Relaxed point defects in ScSbS3 (P21/m)

Each is one defect in a periodic cell, named by the atoms that it adds and removes. Nearby atoms may have rearranged, and its site needn't be the most stable one. Unless it was free, the lattice is the bulk crystal's, which may come from another functional.

Sb in place of one Sc atom (S30Sb11Sc9), relaxed in r2SCAN+rVV10:
50
Lattice="-6.814 7.4893 0.0096 6.8988 0 -9.1215 -6.7291 -3.7446 -9.1023" pbc="T T T"
Sb 0.611 -2.807 -16.474
Sb -2.732 -0.921 -16.401
S -0.537 -0.847 -15.144
S -3.942 0.936 -15.139
S -7.372 2.724 -15.15
S 4.188 -0.935 -12.183
S -2.624 2.812 -12.157
S -2.656 -0.926 -12.132
S 0.755 0.921 -12.1
S -6.071 0.952 -12.104
S -9.466 2.812 -12.13
S -6.076 4.679 -12.103
Sb -3.868 -2.806 -10.873
Sb -3.886 0.937 -10.875
Sb 2.993 0.944 -10.93
Sb -3.852 4.675 -10.922
Sc -7.189 -0.924 -10.741
Sc -0.379 -0.939 -10.723
Sc -7.201 2.815 -10.715
Sc -0.375 2.791 -10.736
S -1.375 0.937 -9.205
S 5.45 0.933 -9.241
S -8.199 0.95 -9.197
S -8.19 4.687 -9.19
S -1.376 4.678 -9.226
S -5.245 -0.856 -9.03
S 1.54 -0.94 -8.994
S -12.053 2.717 -9.03
S -5.277 2.829 -8.987
S 1.547 2.788 -8.993
Sc 0.545 0.934 -7.48
Sc -6.261 0.966 -7.494
Sc -6.275 4.693 -7.463
Sc 0.54 4.658 -7.508
Sb -2.788 2.801 -7.294
Sb -2.823 6.537 -7.31
Sb -2.771 -0.946 -7.246
Sb -9.581 2.832 -7.232
S -0.556 -0.917 -6.08
S -7.364 2.815 -6.072
S -0.578 2.802 -6.107
S -4.012 0.938 -6.027
S 2.805 0.93 -6.043
S -4.022 4.675 -6.038
S -10.656 4.683 -5.842
S -2.701 2.804 -3.067
S 0.676 0.939 -2.996
S -6.152 4.659 -3.007
Sb -3.966 4.684 -1.783
Sc -7.253 6.536 -1.632

Sb in place of one Sc atom (S30Sb11Sc9), relaxed in HSE06:
50
Lattice="-6.814 7.4893 0.0096 6.8988 0 -9.1215 -6.7291 -3.7446 -9.1023" pbc="T T T"
Sb 0.573 -2.804 -16.508
Sb -2.741 -0.909 -16.426
S -0.572 -0.852 -15.182
S -3.919 0.943 -15.168
S -7.406 2.731 -15.185
S -2.68 -0.931 -12.096
S 4.157 -0.932 -12.146
S 0.786 0.922 -12.085
S -6.043 0.959 -12.093
S -9.491 2.808 -12.091
S -2.65 2.819 -12.121
S -6.046 4.682 -12.079
Sb -3.892 0.936 -10.852
Sb 2.977 0.939 -10.903
Sb -3.856 4.675 -10.895
Sb -3.873 -2.809 -10.848
Sc -7.175 -0.913 -10.735
Sc -0.372 -0.938 -10.714
Sc -7.191 2.815 -10.707
Sc -0.375 2.792 -10.73
S -8.178 0.949 -9.207
S -1.357 0.939 -9.215
S 5.482 0.933 -9.232
S -8.168 4.685 -9.196
S -1.362 4.677 -9.227
S -5.265 -0.858 -9.026
S 1.518 -0.939 -8.987
S -12.077 2.716 -9.025
S -5.289 2.828 -8.987
S 1.524 2.792 -8.991
Sc 0.536 0.94 -7.489
Sc -6.264 0.97 -7.503
Sc -6.274 4.692 -7.473
Sc 0.53 4.653 -7.513
Sb -2.753 -0.955 -7.262
Sb -2.78 2.794 -7.323
Sb -2.833 6.536 -7.329
Sb -9.569 2.844 -7.249
S -0.567 -0.916 -6.095
S -3.981 0.935 -6.063
S 2.824 0.939 -6.076
S -7.377 2.814 -6.085
S -0.61 2.804 -6.117
S -3.993 4.668 -6.07
S -10.593 4.686 -5.878
S 0.696 0.935 -2.97
S -2.729 2.79 -3.022
S -6.128 4.653 -2.992
Sb -3.975 4.682 -1.755
Sc -7.249 6.523 -1.627

Sc in place of one Sb atom (S30Sb9Sc11), relaxed in r2SCAN+rVV10:
50
Lattice="-6.814 7.4893 0.0096 6.8988 0 -9.1215 -6.7291 -3.7446 -9.1023" pbc="T T T"
Sc 0.628 -2.808 -16.593
Sb -2.711 -0.908 -16.437
S -0.497 -0.901 -15.247
S -3.938 0.953 -15.172
S -7.292 2.822 -15.17
S -2.627 -0.972 -12.202
S -9.465 2.802 -12.18
S 4.111 -0.956 -12.056
S -6.045 0.912 -12.117
S 0.734 0.948 -12.13
S -2.688 2.834 -12.052
S -6.02 4.675 -12.051
Sb -3.853 -2.812 -10.929
Sb -3.829 0.921 -10.925
Sb 2.957 0.955 -10.939
Sc -0.357 -0.968 -10.8
Sc -7.16 2.822 -10.793
Sc -0.424 2.79 -10.754
Sc -7.177 -0.937 -10.736
Sc -3.906 4.676 -10.749
S -1.334 0.892 -9.223
S 5.432 0.948 -9.215
S -8.13 0.97 -9.232
S -8.153 4.676 -9.227
S -1.545 4.678 -9.219
S 1.667 -1.024 -9.103
S -5.132 2.877 -9.093
S -5.27 -0.961 -8.987
S -12.149 2.78 -8.978
S 1.482 2.848 -9.004
Sc -6.244 0.934 -7.504
Sc 0.568 0.937 -7.514
Sc -6.235 4.674 -7.511
Sc 0.503 4.688 -7.483
Sb -2.772 -0.954 -7.322
Sb -9.605 2.809 -7.326
Sb -2.762 2.772 -7.259
Sb -2.757 6.564 -7.265
S -0.532 -0.945 -6.152
S -7.371 2.814 -6.154
S 2.803 0.974 -6.068
S -0.54 2.776 -6.094
S -4.011 0.891 -6.034
S -10.794 4.666 -6.042
S -4.002 4.662 -6.045
S -2.704 2.839 -3.075
S 0.656 0.915 -3
S -6.177 4.676 -2.977
Sb -3.949 4.675 -1.815
Sc -7.332 6.556 -1.624

Sc in place of one Sb atom (S30Sb9Sc11, charge +2), loosely relaxed in r2SCAN+rVV10:
50
Lattice="-6.814 7.4893 0.0096 6.8988 0 -9.1215 -6.7291 -3.7446 -9.1023" pbc="T T T"
Sc 0.636 -2.821 -16.607
Sb -2.667 -0.914 -16.403
S -0.418 -0.911 -15.265
S -7.235 2.842 -15.186
S -3.909 0.94 -15.137
S -2.749 -0.989 -12.155
S -6.178 0.891 -12.179
S 0.582 0.998 -12.174
S -9.445 2.814 -12.211
S -2.493 3.659 -12.199
S -2.48 5.758 -12.165
S -6.079 4.705 -11.995
Sb -4.055 0.795 -10.961
Sb 2.727 1.084 -10.986
Sb -3.905 -2.89 -10.944
Sc -7.237 -0.97 -10.77
Sc -0.463 -0.955 -10.75
Sc -7.214 2.841 -10.748
Sc -0.421 2.869 -10.744
Sc -4.102 4.694 -10.533
S -5.136 -0.78 -9.182
S -1.391 0.949 -9.23
S 5.433 0.938 -9.234
S -8.107 0.952 -9.206
S 1.648 2.648 -9.183
S -8.199 4.682 -9.176
S -1.438 4.656 -9.095
S 1.606 -1.001 -9.05
S -12.104 2.77 -8.963
S -5.163 2.886 -9.04
Sc 0.571 0.892 -7.491
Sc -6.217 0.986 -7.465
Sc -6.266 4.681 -7.422
Sc 0.534 4.705 -7.424
Sb -2.76 -0.936 -7.286
Sb -9.596 2.808 -7.313
Sb -2.739 2.777 -7.226
Sb -2.769 6.561 -7.242
S -0.54 -0.928 -6.097
S -7.373 2.808 -6.107
S -0.477 2.768 -6.106
S -10.839 4.679 -6.087
S -3.992 0.898 -5.976
S 2.816 0.968 -6.045
S -3.987 4.676 -6.012
S 0.608 0.874 -3.009
S -2.814 2.843 -3.038
S -6.089 4.688 -2.955
Sb -3.91 4.754 -1.794
Sc -7.284 6.498 -1.569

Sc in place of one Sb atom (S30Sb9Sc11), relaxed in HSE06:
50
Lattice="-6.814 7.4893 0.0096 6.8988 0 -9.1215 -6.7291 -3.7446 -9.1023" pbc="T T T"
Sc 0.62 -2.806 -16.601
Sb -2.709 -0.902 -16.471
S -0.528 -0.898 -15.273
S -3.913 0.957 -15.218
S -7.32 2.819 -15.188
S -2.659 -0.985 -12.156
S -6.014 0.913 -12.092
S 0.769 0.942 -12.1
S -9.494 2.8 -12.14
S 4.097 -0.942 -12.02
S -2.702 2.82 -12.012
S -6.021 4.672 -12.047
Sb -3.858 -2.82 -10.896
Sb -3.829 0.917 -10.898
Sb 2.959 0.951 -10.908
Sc -0.348 -0.982 -10.794
Sc -7.151 2.829 -10.786
Sc -7.169 -0.933 -10.719
Sc -0.418 2.785 -10.743
Sc -3.924 4.678 -10.727
S -1.309 0.884 -9.228
S -8.11 0.976 -9.239
S 5.448 0.952 -9.215
S -8.136 4.673 -9.227
S -1.548 4.677 -9.235
S 1.654 -1.032 -9.1
S -5.145 2.886 -9.091
S -5.286 -0.964 -8.976
S -12.174 2.78 -8.967
S 1.46 2.853 -8.994
Sc -6.25 0.93 -7.52
Sc 0.567 0.942 -7.524
Sc -6.238 4.674 -7.521
Sc 0.493 4.688 -7.494
Sb -2.764 -0.955 -7.356
Sb -9.599 2.812 -7.362
Sb -2.755 2.771 -7.285
Sb -2.753 6.568 -7.289
S -0.554 -0.942 -6.183
S -7.394 2.812 -6.187
S -3.985 0.892 -6.081
S 2.832 0.98 -6.106
S -0.566 2.777 -6.113
S -10.764 4.667 -6.086
S -3.973 4.66 -6.08
S 0.682 0.915 -2.969
S -2.733 2.846 -3.025
S -6.146 4.68 -2.946
Sb -3.953 4.679 -1.779
Sc -7.333 6.558 -1.61

Sc in place of one Sb atom (S30Sb9Sc11, charge +2), relaxed in HSE06:
50
Lattice="-6.814 7.4893 0.0096 6.8988 0 -9.1215 -6.7291 -3.7446 -9.1023" pbc="T T T"
Sc 0.615 -2.842 -16.598
Sb -2.646 -0.911 -16.432
S -0.427 -0.905 -15.291
S -3.886 0.931 -15.191
S -7.28 2.843 -15.18
S -6.172 0.885 -12.161
S 0.592 0.997 -12.155
S -9.48 2.805 -12.169
S -2.483 3.672 -12.17
S -2.781 -1.013 -12.124
S -2.475 5.753 -12.131
S -6.071 4.708 -11.974
Sb 2.706 1.121 -10.954
Sb -3.903 -2.895 -10.915
Sb -4.075 0.756 -10.936
Sc -7.236 -0.965 -10.757
Sc -0.46 -0.964 -10.737
Sc -7.209 2.849 -10.741
Sc -0.418 2.867 -10.735
Sc -4.094 4.694 -10.519
S -5.146 -0.763 -9.184
S 5.449 0.944 -9.232
S -8.088 0.957 -9.21
S -1.376 0.95 -9.235
S 1.643 2.626 -9.177
S -8.179 4.68 -9.17
S 1.596 -1.007 -9.053
S -1.425 4.652 -9.093
S -5.168 2.892 -9.043
S -12.133 2.766 -8.936
Sc 0.553 0.879 -7.511
Sc -6.226 1 -7.483
Sc -6.265 4.679 -7.439
Sc 0.516 4.728 -7.406
Sb -2.741 -0.924 -7.315
Sb -9.589 2.802 -7.348
Sb -2.727 2.774 -7.254
Sb -2.767 6.568 -7.265
S -0.558 -0.939 -6.118
S 2.835 0.977 -6.102
S -7.397 2.814 -6.136
S -0.491 2.765 -6.134
S -10.808 4.683 -6.143
S -3.954 4.678 -6.057
S -3.972 0.905 -6.032
S 0.634 0.868 -2.969
S -2.838 2.857 -3.002
S -6.07 4.701 -2.915
Sb -3.914 4.747 -1.76
Sc -7.287 6.496 -1.546

One interstitial S atom (S31Sb10Sc10, charge -2), loosely relaxed in r2SCAN+rVV10:
51
Lattice="-6.814 7.4893 0.0096 6.8988 0 -9.1215 -6.7291 -3.7446 -9.1023" pbc="T T T"
Sb -2.84 -1.005 -16.649
Sc 0.795 -2.708 -16.362
S -0.843 -0.961 -15.329
S -3.946 0.778 -15.283
S -7.309 2.824 -15.225
S -3.726 4.13 -15.142
S 4.216 -0.907 -12.159
S -2.598 -0.921 -12.127
S 0.788 0.914 -12.051
S -5.999 0.952 -12.141
S -9.394 2.78 -12.112
S -2.643 2.815 -12.131
S -6.053 4.669 -12.043
Sb 3.023 0.945 -10.89
Sb -3.846 4.676 -10.873
Sb -3.8 -2.806 -10.844
Sc -7.083 -0.963 -10.763
Sb -3.854 0.925 -10.838
Sc -0.371 2.819 -10.775
Sc -0.391 -0.942 -10.671
Sc -7.134 2.766 -10.68
S -1.273 4.797 -9.358
S -7.974 0.832 -9.255
S 5.616 0.938 -9.286
S -1.417 0.955 -9.23
S -8.18 4.646 -9.166
S 1.425 2.79 -9.056
S -5.14 -0.966 -9.009
S 1.506 -0.94 -8.976
S -5.244 2.807 -8.97
S -12.014 2.852 -9.006
Sc 0.568 4.741 -7.57
Sc 0.452 0.918 -7.475
Sb -9.452 2.574 -7.384
Sb -2.701 3.04 -7.405
Sc -6.284 4.68 -7.43
Sb -2.75 6.635 -7.372
Sc -6.086 0.791 -7.239
Sb -3.01 -0.97 -6.878
S -0.515 2.901 -6.153
S 2.78 0.94 -6.141
S -7.309 2.739 -6.07
S -3.95 4.849 -6.082
S -0.518 -0.943 -6.022
S -3.801 1.451 -6.035
S -5.149 -0.955 -5.606
S 0.802 0.945 -3.068
S -2.66 2.8 -3.026
S -6.017 4.658 -3.014
Sb -3.866 4.669 -1.74
Sc -7.16 6.591 -1.682

One interstitial S atom (S31Sb10Sc10), loosely relaxed in r2SCAN+rVV10:
51
Lattice="-6.814 7.4893 0.0096 6.8988 0 -9.1215 -6.7291 -3.7446 -9.1023" pbc="T T T"
Sc 0.65 -2.794 -16.608
Sb -2.689 -0.907 -16.432
S -0.471 -0.88 -15.285
S -7.298 2.829 -15.214
S -3.887 0.946 -15.146
S -5.394 3.915 -12.557
S -0.342 -2.537 -12.442
S 4.252 -0.907 -12.187
S -9.536 2.743 -12.15
S -2.726 -0.872 -12.098
S -6.105 0.807 -12.117
S 0.762 0.907 -12.059
S -2.525 2.8 -12.103
Sb -3.881 -2.826 -10.888
Sb -3.951 0.946 -10.86
Sb 2.982 0.922 -10.893
Sc -7.172 2.888 -10.878
Sb -3.645 4.676 -10.872
Sc -7.198 -0.96 -10.697
Sc -0.309 2.812 -10.686
Sc -0.466 -0.824 -10.594
S 5.455 0.917 -9.202
S -8.141 0.978 -9.24
S -1.407 1.024 -9.156
S -8.195 4.691 -9.161
S -1.327 4.693 -9.183
S -5.243 -0.928 -9.01
S 1.513 -0.921 -8.992
S -12.063 2.798 -8.956
S -5.284 2.868 -9.018
S 1.55 2.786 -8.94
Sc -6.248 0.981 -7.514
Sc -6.269 4.702 -7.464
Sc 0.544 0.959 -7.424
Sc 0.578 4.683 -7.433
Sb -2.753 -0.886 -7.313
Sb -9.548 2.818 -7.328
Sb -2.812 2.839 -7.264
Sb -2.795 6.566 -7.274
S -0.572 -0.927 -6.078
S -7.37 2.816 -6.094
S -0.592 2.83 -6.073
S -10.76 4.723 -6.107
S -4.026 0.967 -6.03
S 2.83 0.953 -6.035
S -4.023 4.708 -5.999
S 0.663 0.91 -2.992
S -2.718 2.79 -3.038
S -6.14 4.659 -2.971
Sb -3.937 4.656 -1.765
Sc -7.232 6.542 -1.593

One interstitial S atom (S31Sb10Sc10), relaxed in HSE06:
51
Lattice="-6.814 7.4893 0.0096 6.8988 0 -9.1215 -6.7291 -3.7446 -9.1023" pbc="T T T"
Sc 0.643 -2.794 -16.611
Sb -2.676 -0.9 -16.469
S -0.491 -0.885 -15.298
S -3.858 0.937 -15.193
S -7.322 2.823 -15.234
S -5.384 3.939 -12.538
S -0.337 -2.548 -12.423
S -2.735 -0.897 -12.058
S 4.225 -0.907 -12.145
S -6.071 0.817 -12.095
S -9.55 2.748 -12.113
S -2.545 2.792 -12.078
S 0.79 0.908 -12.031
Sb -3.894 -2.833 -10.863
Sb 2.973 0.921 -10.854
Sc -7.161 2.891 -10.871
Sb -3.649 4.66 -10.873
Sb -3.947 0.922 -10.834
Sc -7.194 -0.955 -10.693
Sc -0.311 2.811 -10.68
Sc -0.455 -0.827 -10.578
S -8.123 0.989 -9.251
S 5.479 0.92 -9.207
S -1.391 1.025 -9.153
S -8.182 4.687 -9.16
S -1.323 4.695 -9.198
S -5.261 -0.928 -9.005
S 1.5 -0.922 -8.981
S -12.083 2.801 -8.953
S -5.305 2.873 -9.017
S 1.531 2.788 -8.936
Sc -6.256 0.985 -7.523
Sc -6.272 4.708 -7.468
Sc 0.537 0.959 -7.436
Sb -9.544 2.821 -7.354
Sc 0.575 4.684 -7.449
Sb -2.754 -0.902 -7.33
Sb -2.811 2.843 -7.288
Sb -2.79 6.573 -7.3
S -0.605 -0.921 -6.095
S -3.999 0.97 -6.074
S 2.862 0.964 -6.084
S -7.398 2.82 -6.119
S -0.619 2.839 -6.098
S -10.746 4.707 -6.127
S -3.993 4.719 -6.031
S 0.686 0.911 -2.974
S -2.752 2.784 -2.994
S -6.113 4.662 -2.948
Sb -3.942 4.659 -1.74
Sc -7.23 6.545 -1.586

One interstitial S atom (S31Sb10Sc10, charge -2), loosely relaxed in HSE06:
51
Lattice="-6.814 7.4893 0.0096 6.8988 0 -9.1215 -6.7291 -3.7446 -9.1023" pbc="T T T"
Sb -2.822 -1.003 -16.677
Sc 0.788 -2.709 -16.393
S -0.838 -0.963 -15.361
S -3.914 0.776 -15.324
S -7.338 2.827 -15.262
S -3.716 4.14 -15.198
S -2.621 -0.925 -12.073
S 4.181 -0.913 -12.102
S -5.973 0.95 -12.116
S -9.407 2.755 -12.068
S -2.666 2.848 -12.09
S 0.823 0.913 -12.016
S -6.029 4.679 -12.013
Sb -3.807 -2.826 -10.825
Sc -7.079 -0.968 -10.757
Sb -3.853 0.938 -10.821
Sb 3.021 0.935 -10.839
Sc -0.373 2.814 -10.754
Sb -3.856 4.68 -10.826
Sc -7.125 2.77 -10.665
Sc -0.384 -0.937 -10.648
S -1.252 4.804 -9.361
S -7.948 0.827 -9.265
S 5.645 0.935 -9.289
S -1.411 0.954 -9.224
S -8.169 4.646 -9.167
S -5.143 -0.966 -9.033
S 1.483 -0.937 -8.953
S -5.261 2.804 -8.961
S 1.407 2.786 -9.04
S -12.025 2.856 -9.004
Sc 0.57 4.744 -7.584
Sc 0.439 0.921 -7.481
Sb -9.454 2.571 -7.417
Sb -2.71 3.042 -7.428
Sc -6.292 4.68 -7.439
Sb -2.755 6.64 -7.401
Sc -6.088 0.794 -7.264
Sb -3.011 -0.973 -6.915
S 2.805 0.952 -6.186
S -0.55 2.914 -6.181
S -3.797 1.442 -6.082
S -7.34 2.733 -6.106
S -3.923 4.853 -6.116
S -0.557 -0.947 -6.037
S -5.133 -0.958 -5.645
S 0.828 0.948 -3.057
S -2.706 2.788 -2.977
S -5.989 4.648 -2.976
Sb -3.866 4.667 -1.699
Sc -7.147 6.595 -1.673

One Sb vacancy (S30Sb9Sc10, charge -3), loosely relaxed in r2SCAN+rVV10:
49
Lattice="-6.814 7.4893 0.0096 6.8988 0 -9.1215 -6.7291 -3.7446 -9.1023" pbc="T T T"
Sc 0.617 -2.806 -16.567
Sb -2.714 -0.937 -16.439
S -0.517 -0.91 -15.216
S -3.938 0.923 -15.176
S -7.341 2.806 -15.216
S -2.655 -0.953 -12.156
S -2.51 2.707 -12.163
S -6.057 0.947 -12.088
S 0.789 0.906 -12.095
S -9.496 2.794 -12.127
S -6.258 4.658 -12.101
Sb 3.042 0.797 -10.967
Sb -3.76 1.071 -10.964
Sb -3.846 -2.776 -10.898
Sc -0.317 -1.042 -10.802
Sc -0.437 2.767 -10.765
Sc -7.133 2.892 -10.768
Sc -7.165 -0.893 -10.708
S -1.367 0.904 -9.195
S -8.174 0.955 -9.185
S 5.464 0.961 -9.199
S -8.196 4.68 -9.163
S -1.436 4.673 -9.19
S 1.554 -0.945 -8.984
S -5.253 2.815 -8.956
S 1.506 2.81 -8.972
S -5.275 -0.95 -8.948
S -12.129 2.806 -8.944
Sc 0.558 0.925 -7.506
Sc -6.261 0.965 -7.488
Sc -6.244 4.684 -7.52
Sc 0.483 4.669 -7.506
Sb -2.778 2.811 -7.394
Sb -2.791 6.542 -7.388
Sb -2.773 -0.944 -7.295
Sb -9.605 2.821 -7.283
S -0.567 -0.942 -6.107
S -3.997 0.942 -6.068
S 2.806 0.926 -6.074
S -7.39 2.826 -6.101
S -0.597 2.792 -6.111
S -3.99 4.686 -6.096
S -10.822 4.675 -6.004
S -2.607 -0.834 -3.055
S 0.675 0.945 -2.968
S -2.697 2.873 -3.017
S -6.15 4.67 -2.968
Sb -3.948 4.671 -1.765
Sc -7.36 6.545 -1.638

One Sb vacancy (S30Sb9Sc10, charge -1), loosely relaxed in r2SCAN+rVV10:
49
Lattice="-6.814 7.4893 0.0096 6.8988 0 -9.1215 -6.7291 -3.7446 -9.1023" pbc="T T T"
Sc 0.621 -2.882 -16.585
Sb -2.813 -0.958 -16.424
S -7.35 2.797 -15.185
S -0.578 -1.05 -15.144
S -3.973 0.9 -15.149
S -2.479 2.673 -12.234
S -9.52 2.805 -12.168
S -2.592 -0.989 -12.103
S 0.756 0.818 -12.093
S -6.072 0.911 -12.106
S -5.661 4.526 -11.472
Sb 3.05 0.776 -10.989
Sb -3.751 1.104 -10.988
Sb -3.869 -2.786 -10.894
Sc -7.302 2.724 -10.817
Sc -0.435 2.758 -10.797
Sc -7.172 -0.944 -10.719
Sc -0.353 -0.943 -10.643
S -5.098 3.503 -9.73
S -1.389 0.913 -9.201
S 5.453 0.934 -9.213
S -8.064 0.972 -9.156
S -8.236 4.659 -9.165
S -1.462 4.664 -9.192
S -12.124 2.784 -8.951
S 1.493 2.818 -8.961
S -5.295 -0.957 -8.911
S 1.542 -0.808 -8.918
Sc -6.277 4.781 -7.56
Sc 0.51 0.956 -7.455
Sc 0.466 4.683 -7.518
Sb -2.833 2.833 -7.437
Sb -2.795 6.551 -7.382
Sb -2.822 -0.948 -7.291
Sc -6.336 0.706 -7.28
Sb -9.616 2.789 -7.284
S -7.282 2.818 -6.222
S -0.592 -0.951 -6.11
S -4.052 0.951 -6.074
S -0.751 2.832 -6.14
S -4.025 4.666 -6.138
S 2.769 0.949 -6.048
S -10.813 4.643 -5.997
S -2.61 -0.845 -3.091
S 0.666 0.929 -2.987
S -2.705 2.862 -3.024
S -6.135 4.636 -2.986
Sb -3.967 4.627 -1.763
Sc -7.377 6.527 -1.661

One Sb vacancy (S30Sb9Sc10, charge +1), loosely relaxed in r2SCAN+rVV10:
49
Lattice="-6.814 7.4893 0.0096 6.8988 0 -9.1215 -6.7291 -3.7446 -9.1023" pbc="T T T"
Sc 0.703 -2.881 -16.601
Sb -2.588 -0.963 -16.391
S -0.349 -0.964 -15.254
S -7.233 2.807 -15.255
S -3.837 0.908 -15.143
S 4.002 -1.194 -12.225
S -6.063 0.887 -12.17
S -9.321 2.748 -12.178
S -2.628 -0.984 -12.103
S 0.781 0.915 -12.071
S -5.792 4.726 -12.067
S -3.846 4.724 -11.314
Sb -3.794 -2.932 -10.945
Sb -3.961 0.819 -10.895
Sb 2.98 0.802 -10.882
Sc -7.149 -1.01 -10.817
Sc -0.329 -0.922 -10.67
Sc -7.071 2.801 -10.699
Sc -0.156 2.79 -10.574
S -8.083 0.899 -9.251
S 5.559 0.912 -9.251
S -5.075 -0.803 -9.204
S -1.344 0.951 -9.205
S -8.127 4.648 -9.229
S -1.327 4.607 -9.229
S -12.023 2.763 -9.015
S -5.184 2.796 -8.975
S 1.668 2.764 -8.961
S 1.548 -0.92 -8.916
Sc -6.184 0.978 -7.484
Sc 0.595 4.647 -7.474
Sc -6.21 4.665 -7.473
Sc 0.594 0.896 -7.399
Sb -2.718 -0.958 -7.26
Sb -9.53 2.767 -7.313
Sb -2.734 2.801 -7.323
Sb -2.774 6.516 -7.35
S -7.355 2.785 -6.079
S -0.532 2.812 -6.093
S -10.768 4.621 -6.051
S -0.549 -0.973 -6.045
S -3.952 0.914 -6.037
S 2.902 0.909 -6.046
S -3.955 4.677 -6.047
S -2.688 2.679 -3.06
S 0.704 0.822 -3.029
S -6.081 4.597 -2.973
Sb -3.827 4.599 -1.824
Sc -7.211 6.451 -1.597

One Sb vacancy (S30Sb9Sc10, atomic moments summing to 0.5 μB), loosely relaxed in r2SCAN+rVV10:
49
Lattice="-6.814 7.4893 0.0096 6.8988 0 -9.1215 -6.7291 -3.7446 -9.1023" pbc="T T T"
Sc 0.685 -2.846 -16.614
Sb -2.61 -0.978 -16.37
S -0.411 -0.971 -15.203
S -7.266 2.781 -15.221
S -3.855 0.908 -15.146
S 4.013 -1.138 -12.231
S -2.562 -0.993 -12.145
S -5.998 0.886 -12.127
S 0.779 0.933 -12.076
S -9.329 2.782 -12.15
S -5.787 4.736 -12.086
S -3.838 4.764 -11.349
Sb -3.689 1.085 -11.19
Sb -3.794 -2.847 -10.898
Sb 2.987 0.837 -10.871
Sc -7.094 -1.008 -10.745
Sc -0.307 -0.926 -10.684
Sc -7.042 2.762 -10.713
Sc -0.187 2.786 -10.584
S 5.503 0.883 -9.255
S -8.097 0.9 -9.248
S -1.352 0.933 -9.214
S -8.105 4.637 -9.249
S -1.352 4.61 -9.228
S -5.193 -0.992 -8.998
S -12.046 2.742 -8.996
S -5.168 2.758 -8.982
S 1.638 2.767 -8.962
S 1.557 -0.926 -8.924
Sc -6.187 0.91 -7.505
Sc -6.209 4.639 -7.497
Sc 0.566 4.653 -7.465
Sc 0.572 0.886 -7.416
Sb -2.746 -0.977 -7.298
Sb -9.533 2.766 -7.308
Sb -2.744 2.776 -7.326
Sb -2.76 6.513 -7.324
S -0.554 -0.991 -6.078
S -7.355 2.763 -6.092
S -0.541 2.797 -6.086
S -3.963 4.648 -6.053
S -3.957 0.887 -6.043
S 2.867 0.901 -6.037
S -10.77 4.612 -6.042
S 0.716 0.84 -3.009
S -2.663 2.709 -3.036
S -6.094 4.604 -2.966
Sb -3.827 4.636 -1.816
Sc -7.211 6.464 -1.588

One Sb vacancy (S30Sb9Sc10, charge +1), relaxed in HSE06:
49
Lattice="-6.814 7.4893 0.0096 6.8988 0 -9.1215 -6.7291 -3.7446 -9.1023" pbc="T T T"
Sc 0.682 -2.918 -16.594
Sb -2.578 -0.963 -16.423
S -0.354 -0.962 -15.303
S -7.282 2.788 -15.265
S -3.807 0.902 -15.19
S 3.973 -1.15 -12.186
S -6.064 0.883 -12.18
S -2.659 -1.012 -12.07
S -9.355 2.729 -12.149
S 0.812 0.918 -12.04
S -5.791 4.745 -12.046
S -3.857 4.76 -11.298
Sb -3.792 -2.955 -10.917
Sb -3.999 0.761 -10.871
Sc -7.154 -0.998 -10.818
Sb 2.977 0.81 -10.843
Sc -0.327 -0.921 -10.652
Sc -7.071 2.789 -10.696
Sc -0.131 2.789 -10.554
S -8.064 0.9 -9.252
S 5.585 0.917 -9.256
S -5.094 -0.803 -9.202
S -1.333 0.959 -9.208
S -8.1 4.641 -9.235
S -1.313 4.608 -9.237
S -12.043 2.75 -8.997
S -5.194 2.801 -8.982
S 1.533 -0.913 -8.909
S 1.661 2.768 -8.934
Sc -6.183 0.995 -7.504
Sc 0.582 4.644 -7.475
Sc -6.206 4.67 -7.487
Sc 0.59 0.898 -7.409
Sb -2.776 6.518 -7.376
Sb -2.697 -0.958 -7.28
Sb -9.523 2.771 -7.332
Sb -2.725 2.807 -7.346
S -0.563 -0.973 -6.057
S -3.924 0.912 -6.081
S 2.938 0.917 -6.082
S -7.371 2.793 -6.106
S -0.557 2.806 -6.106
S -10.753 4.632 -6.098
S -3.925 4.679 -6.083
S 0.739 0.83 -3.002
S -2.731 2.685 -3.026
S -6.05 4.593 -2.947
Sb -3.834 4.603 -1.785
Sc -7.198 6.456 -1.589

One Sb vacancy (S30Sb9Sc10, charge -1), relaxed in HSE06:
49
Lattice="-6.814 7.4893 0.0096 6.8988 0 -9.1215 -6.7291 -3.7446 -9.1023" pbc="T T T"
Sc 0.607 -2.883 -16.591
Sb -2.814 -0.957 -16.456
S -0.621 -1.055 -15.168
S -3.929 0.91 -15.189
S -7.389 2.792 -15.21
S -2.474 2.604 -12.224
S -2.635 -0.988 -12.054
S 0.785 0.818 -12.068
S -6.037 0.91 -12.088
S -9.553 2.801 -12.131
S -5.697 4.528 -11.48
Sb 3.045 0.806 -10.952
Sb -3.873 -2.795 -10.863
Sb -3.768 1.097 -10.94
Sc -7.302 2.719 -10.82
Sc -0.43 2.746 -10.781
Sc -7.159 -0.941 -10.702
Sc -0.361 -0.938 -10.642
S -5.121 3.526 -9.762
S -1.375 0.91 -9.195
S 5.464 0.94 -9.21
S -8.034 0.972 -9.158
S -8.206 4.656 -9.178
S -1.446 4.667 -9.196
S 1.471 2.818 -8.95
S -5.311 -0.971 -8.896
S 1.521 -0.814 -8.927
S -12.144 2.784 -8.936
Sc -6.28 4.789 -7.564
Sc 0.511 0.954 -7.464
Sb -2.825 2.837 -7.459
Sc 0.462 4.684 -7.523
Sb -2.795 6.545 -7.412
Sb -2.811 -0.954 -7.323
Sc -6.346 0.691 -7.283
Sb -9.602 2.786 -7.33
S -7.305 2.813 -6.248
S -0.77 2.826 -6.156
S -4.006 4.663 -6.177
S -0.617 -0.948 -6.125
S -4.03 0.942 -6.123
S 2.801 0.956 -6.085
S -10.778 4.633 -6.053
S -2.607 -0.792 -3.052
S 0.695 0.937 -2.961
S -2.72 2.881 -2.977
S -6.11 4.64 -2.941
Sb -3.965 4.632 -1.724
Sc -7.36 6.544 -1.638
